Relaxed crystal structures

CaCl2 (P42/mnm), relaxed in PBE:
{"group": "P4_2/mnm", "cell": {"a": 6.457, "c": 4.195}, "sites": [["Ca", "2a", 0, 0, 0], ["Cl", "4f", 0.3037, 0.3037, 0]]}

CsCaF3 (Pm-3m), relaxed in PBE:
{"group": "Pm-3m", "cell": {"a": 4.581}, "sites": [["Cs", "1a", 0, 0, 0], ["Ca", "1b", 0.5, 0.5, 0.5], ["F", "3c", 0, 0.5, 0.5]]}

Ca2BeF6 (C2/c), relaxed in PBE:
{"group": "C2/c", "cell": {"a": 13.403, "b": 4.288, "c": 8.061, "beta": 109.05}, "sites": [["Ca", "8f", 0.1561, 0.4801, 0.0745], ["Be", "4e", 0, 0.0278, 0.25], ["F", "8f", 0.2408, 0.961, 0.1231], ["F", "8f", 1, 0.2554, 0.0968], ["F", "8f", 0.0998, 0.822, 0.3051]]}

LiCaF3 (Pnma), relaxed in PBE:
{"group": "Pnma", "cell": {"a": 5.79, "b": 7.488, "c": 5.268}, "sites": [["Ca", "4c", 0.0888, 0.25, 0.9785], ["Li", "4b", 0, 0, 0.5], ["F", "4c", 0.4617, 0.25, 0.1143], ["F", "8d", 0.3155, 0.0581, 0.6867]]}

LiCa2F5 (C2/c), relaxed in PBE:
{"group": "C2/c", "cell": {"a": 12.427, "b": 5.411, "c": 5.837, "beta": 95.1}, "sites": [["Ca", "8f", 0.1027, 0.2644, 0.0559], ["Li", "4d", 0.25, 0.25, 0.5], ["F", "8f", 0.0921, 0.129, 0.4243], ["F", "8f", 0.2223, 0.559, 0.3158], ["F", "4e", 0, 0.5565, 0.25]]}

LiCaF3 (Pnma), no spin, relaxed in PBE:
{"group": "Pnma", "cell": {"a": 11.349, "b": 3.676, "c": 6.349}, "sites": [["Ca", "4c", 0.0257, 0.25, 0.2473], ["Li", "4c", 0.2468, 0.25, 0.5839], ["F", "4c", 0.2277, 0.25, 0.2584], ["F", "4c", 0.4155, 0.25, 0.557], ["F", "4c", 0.0737, 0.25, 0.6058]]}

Ca3Be2F10 (P-1), relaxed in PBE:
{"group": "P-1", "cell": {"a": 4.747, "b": 6.843, "c": 7.261, "alpha": 95.33, "beta": 69.26, "gamma": 67.57}, "sites": [["Ca", "1f", 0.5, 0, 0.5], ["Ca", "2i", 0.8943, 0.3903, 0.2441], ["Be", "2i", 0.7022, 0.1971, 0.8573], ["F", "2i", 0.7387, 0.2037, 0.0579], ["F", "2i", 0.7792, 0.9624, 0.7326], ["F", "2i", 0.3211, 0.3454, 0.9131], ["F", "2i", 0.9439, 0.2732, 0.7072], ["F", "2i", 0.4782, 0.3214, 0.4718]]}
